Relaxed surfaces of PdSbO4 (P21212)

Miller indices refer to the conventional cell with roughly a = 5.2 Å, b = 4.7 Å, c = 5.7 Å. A slab's termination, or an adsorbate's site, needn't be the most stable one. Unless it was free, the lattice is the bulk crystal's, which may come from another functional.

A (011) slab (32 O, 8 Pd and 8 Sb atoms), relaxed in RPBE:
48
Lattice="5.3268 0 0 0 7.4857 0 0 0 27.8971" pbc="T T F"
O 1.029 0.275 7.246
O 4.315 4.002 7.208
Pd 2.674 1.188 7.849
O 1.706 3.073 7.868
O 3.608 6.756 7.928
Sb 2.75 4.833 8.078
O 0.905 5.402 8.839
O 4.398 1.699 8.882
Pd 5.318 3.525 8.93
Sb 0.036 7.359 8.924
O 3.607 4.377 9.814
O 1.704 0.529 9.895
O 4.386 6.964 10.748
O 0.935 3.147 10.849
Sb 2.647 0.215 11.607
Pd 2.656 4.002 11.613
O 3.571 2.083 11.698
O 1.731 5.856 11.68
O 0.907 0.834 12.615
Sb 0.002 2.672 12.612
O 4.397 4.503 12.581
Pd 5.31 6.391 12.652
O 1.741 3.49 13.429
O 3.584 7.27 13.366
O 4.405 2.396 14.468
O 0.921 6.101 14.531
Pd 2.647 6.981 15.245
O 1.734 1.383 15.316
Sb 2.665 3.214 15.285
O 3.57 5.052 15.283
O 4.394 0.03 16.217
O 0.908 3.803 16.2
Pd 5.319 1.884 16.284
Sb 5.31 5.671 16.29
O 3.598 2.739 17.048
O 1.722 6.407 17.149
O 4.367 5.357 18.002
O 0.944 1.509 18.083
Pd 2.655 2.361 18.967
O 1.734 4.187 19.015
Sb 2.7 6.012 18.973
O 3.568 0.484 19.058
Sb 0.087 1.053 19.819
O 4.369 2.813 20.029
Pd 0.01 4.698 20.048
O 0.945 6.615 19.969
O 1.652 1.884 20.689
O 3.692 5.611 20.651

A (011) slab with OH added as an adsorbate (1 H, 65 O, 16 Pd and 16 Sb atoms), relaxed in RPBE with the first 48 atoms held:
98
Lattice="5.3268 7.4857 0 -5.3268 7.4857 0 0 0 27.8971" pbc="T T F"
O -1.012 4.002 5.958
O -4.298 7.76 5.996
O 1.029 7.76 5.996
O -1.012 11.488 5.958
O 1.706 3.073 6.618
Pd -2.653 8.674 6.599
Pd 2.674 8.674 6.599
O 1.706 10.558 6.618
O -1.719 6.756 6.678
O 3.608 6.756 6.678
Sb -2.577 4.833 6.828
Sb 2.75 4.833 6.828
O -0.929 1.699 7.632
O 0.905 5.402 7.589
O -0.929 9.185 7.632
O 0.905 12.887 7.589
Pd -0.008 3.525 7.68
Sb 0.036 7.359 7.674
Pd -0.008 11.01 7.68
Sb 0.036 14.845 7.674
O -1.719 4.377 8.564
O -3.623 8.014 8.645
O 1.704 8.014 8.645
O -1.719 11.862 8.564
O -0.941 6.964 9.498
O 4.386 6.964 9.498
O 0.935 3.147 9.599
O 0.935 10.632 9.599
Pd -2.671 4.002 10.363
Pd 2.656 4.002 10.363
O -3.596 5.856 10.43
O 1.731 5.856 10.43
Sb -2.68 7.701 10.357
Sb 2.647 7.701 10.357
O -1.755 9.569 10.448
O 3.571 9.569 10.448
O -0.93 4.503 11.331
O -0.93 11.989 11.331
Sb 0.002 2.672 11.362
Pd -0.016 6.391 11.402
O -4.42 8.32 11.365
O 0.907 8.32 11.365
Sb 0.002 10.158 11.362
Pd -0.016 13.876 11.402
O -1.743 7.27 12.116
O 3.584 7.27 12.116
O 1.741 3.49 12.179
O 1.741 10.976 12.179
O -0.928 2.39 13.215
O -0.904 9.88 13.236
O 0.925 6.104 13.271
O 0.929 13.587 13.272
O -1.751 5.047 14.021
O 3.578 5.051 14.026
Pd -2.672 6.979 13.988
Pd 2.652 6.979 13.986
Sb -2.648 10.697 14.03
Sb 2.66 10.699 14.033
O -3.587 8.873 14.062
O 1.731 8.867 14.083
O 0.912 3.804 14.932
Pd -0.006 1.889 15.016
Sb -0.013 5.673 15.03
O -0.926 7.511 14.969
O 4.402 7.517 14.959
O 0.914 11.294 14.955
Sb -0.007 13.158 15.028
Pd 0.006 9.366 15.086
O -1.741 2.741 15.781
O -1.721 10.238 15.806
O -3.595 6.418 15.875
O 1.733 6.409 15.86
O -0.961 5.343 16.737
O -0.956 12.868 16.743
O 0.952 1.495 16.798
O 0.904 8.965 16.915
O 1.737 4.188 17.717
Sb 2.677 6.035 17.707
Sb -2.616 6.054 17.705
Pd -2.671 9.847 17.681
Pd 2.605 9.855 17.683
O 1.723 11.703 17.714
O -1.75 7.974 17.767
O 3.545 7.984 17.787
Sb 0.066 1.068 18.521
O -0.972 2.822 18.71
Pd 0.019 4.692 18.74
O -4.392 6.633 18.688
O 0.966 6.6 18.655
O -0.977 10.347 18.723
Pd -0.008 12.206 18.727
Sb 0.028 8.541 18.795
O -1.644 5.588 19.375
O 3.69 5.628 19.366
O -3.694 9.384 19.388
O 1.685 9.446 19.388
H -1.045 7.204 20.503
O -0.593 8.073 20.583

A (011) slab with O2H added as an adsorbate (1 H, 66 O, 16 Pd and 16 Sb atoms), relaxed in RPBE with the first 48 atoms held:
99
Lattice="5.3268 7.4857 0 -5.3268 7.4857 0 0 0 27.8971" pbc="T T F"
O -1.012 4.002 5.958
O -4.298 7.76 5.996
O 1.029 7.76 5.996
O -1.012 11.488 5.958
O 1.706 3.073 6.618
Pd -2.653 8.674 6.599
Pd 2.674 8.674 6.599
O 1.706 10.558 6.618
O -1.719 6.756 6.678
O 3.608 6.756 6.678
Sb -2.577 4.833 6.828
Sb 2.75 4.833 6.828
O -0.929 1.699 7.632
O 0.905 5.402 7.589
O -0.929 9.185 7.632
O 0.905 12.887 7.589
Pd -0.008 3.525 7.68
Sb 0.036 7.359 7.674
Pd -0.008 11.01 7.68
Sb 0.036 14.845 7.674
O -1.719 4.377 8.564
O -3.623 8.014 8.645
O 1.704 8.014 8.645
O -1.719 11.862 8.564
O -0.941 6.964 9.498
O 4.386 6.964 9.498
O 0.935 3.147 9.599
O 0.935 10.632 9.599
Pd -2.671 4.002 10.363
Pd 2.656 4.002 10.363
O -3.596 5.856 10.43
O 1.731 5.856 10.43
Sb -2.68 7.701 10.357
Sb 2.647 7.701 10.357
O -1.755 9.569 10.448
O 3.571 9.569 10.448
O -0.93 4.503 11.331
O -0.93 11.989 11.331
Sb 0.002 2.672 11.362
Pd -0.016 6.391 11.402
O -4.42 8.32 11.365
O 0.907 8.32 11.365
Sb 0.002 10.158 11.362
Pd -0.016 13.876 11.402
O -1.743 7.27 12.116
O 3.584 7.27 12.116
O 1.741 3.49 12.179
O 1.741 10.976 12.179
O -0.927 2.393 13.215
O -0.904 9.882 13.237
O 0.923 6.109 13.273
O 0.93 13.589 13.272
O -1.75 5.053 14.023
O 3.578 5.053 14.028
Pd -2.672 6.983 13.99
Pd 2.651 6.983 13.987
Sb -2.647 10.7 14.031
Sb 2.66 10.704 14.032
O -3.586 8.876 14.061
O 1.731 8.872 14.086
O 0.912 3.81 14.932
Pd -0.005 1.893 15.015
Sb -0.013 5.679 15.034
O -0.929 7.517 14.98
O 4.402 7.521 14.957
O 0.915 11.298 14.955
Sb -0.006 13.162 15.028
Pd 0.006 9.37 15.088
O -1.736 2.747 15.779
O -1.721 10.239 15.808
O -3.595 6.425 15.876
O 1.733 6.419 15.862
O -0.962 5.352 16.742
O -0.952 12.872 16.747
O 0.957 1.498 16.797
O 0.906 8.982 16.922
O 1.739 4.197 17.707
Sb 2.681 6.042 17.708
Sb -2.618 6.055 17.705
Pd -2.672 9.857 17.687
Pd 2.62 9.866 17.682
O 1.724 11.71 17.715
O -1.759 7.976 17.826
O 3.554 7.992 17.789
Sb 0.072 1.075 18.522
O -0.963 2.828 18.709
Pd 0.031 4.693 18.744
O -4.39 6.641 18.694
O 0.971 6.599 18.661
Pd -0.01 12.213 18.735
Sb 0.049 8.564 18.793
O -0.989 10.36 18.751
O -1.657 5.562 19.38
O 3.688 5.635 19.37
O -3.701 9.411 19.39
O 1.708 9.471 19.395
H -1.724 6.769 20.651
O -0.349 8.058 20.751
O -1.677 7.679 21.068

A (011) slab with O2H added as an adsorbate (1 H, 66 O, 16 Pd and 16 Sb atoms), relaxed in RPBE with the first 48 atoms held:
99
Lattice="5.3268 7.4857 0 -5.3268 7.4857 0 0 0 27.8971" pbc="T T F"
O -1.012 4.002 5.958
O -4.298 7.76 5.996
O 1.029 7.76 5.996
O -1.012 11.488 5.958
O 1.706 3.073 6.618
Pd -2.653 8.674 6.599
Pd 2.674 8.674 6.599
O 1.706 10.558 6.618
O -1.719 6.756 6.678
O 3.608 6.756 6.678
Sb -2.577 4.833 6.828
Sb 2.75 4.833 6.828
O -0.929 1.699 7.632
O 0.905 5.402 7.589
O -0.929 9.185 7.632
O 0.905 12.887 7.589
Pd -0.008 3.525 7.68
Sb 0.036 7.359 7.674
Pd -0.008 11.01 7.68
Sb 0.036 14.845 7.674
O -1.719 4.377 8.564
O -3.623 8.014 8.645
O 1.704 8.014 8.645
O -1.719 11.862 8.564
O -0.941 6.964 9.498
O 4.386 6.964 9.498
O 0.935 3.147 9.599
O 0.935 10.632 9.599
Pd -2.671 4.002 10.363
Pd 2.656 4.002 10.363
O -3.596 5.856 10.43
O 1.731 5.856 10.43
Sb -2.68 7.701 10.357
Sb 2.647 7.701 10.357
O -1.755 9.569 10.448
O 3.571 9.569 10.448
O -0.93 4.503 11.331
O -0.93 11.989 11.331
Sb 0.002 2.672 11.362
Pd -0.016 6.391 11.402
O -4.42 8.32 11.365
O 0.907 8.32 11.365
Sb 0.002 10.158 11.362
Pd -0.016 13.876 11.402
O -1.743 7.27 12.116
O 3.584 7.27 12.116
O 1.741 3.49 12.179
O 1.741 10.976 12.179
O -0.92 2.397 13.217
O -0.926 9.874 13.208
O 0.913 6.098 13.292
O 0.927 13.586 13.28
O 3.566 5.052 14.029
Pd -2.672 6.977 13.999
Pd 2.643 6.978 13.992
Sb -2.658 10.694 14.027
Sb 2.665 10.691 14.034
O -1.745 5.049 14.093
O -3.593 8.864 14.071
O 1.732 8.86 14.066
O 0.902 11.285 14.939
Pd -0.008 1.88 15.041
O 0.912 3.798 14.958
O -0.936 7.489 14.987
O 4.396 7.513 14.961
Pd -0.009 9.359 15.036
Sb -0.018 13.153 15.032
Sb -0.002 5.656 15.069
O -1.731 2.742 15.798
O -1.728 10.226 15.789
O -3.591 6.408 15.904
O 1.726 6.42 15.898
O -0.956 12.852 16.749
O 0.936 9.017 16.83
O 0.927 1.517 16.854
O -0.922 5.317 16.852
O 1.733 4.222 17.739
Sb -2.668 6.041 17.729
Sb 2.714 6.045 17.716
Pd -2.684 9.86 17.703
Pd 2.646 9.872 17.703
O -1.764 7.986 17.786
O 3.551 7.992 17.791
O 1.721 11.691 17.753
Sb 0.069 1.083 18.608
Sb 0.075 8.582 18.565
O -4.392 6.623 18.728
O 0.933 6.654 18.68
O -0.981 2.872 18.762
Pd -0.02 4.769 18.754
O -0.974 10.329 18.77
Pd 0.003 12.203 18.805
O 3.692 5.643 19.4
O -1.691 5.653 19.406
O -3.653 9.375 19.423
O 1.644 9.395 19.436
O 0.623 4.364 20.613
O 0.303 5.379 21.509
H -0.625 5.168 21.763
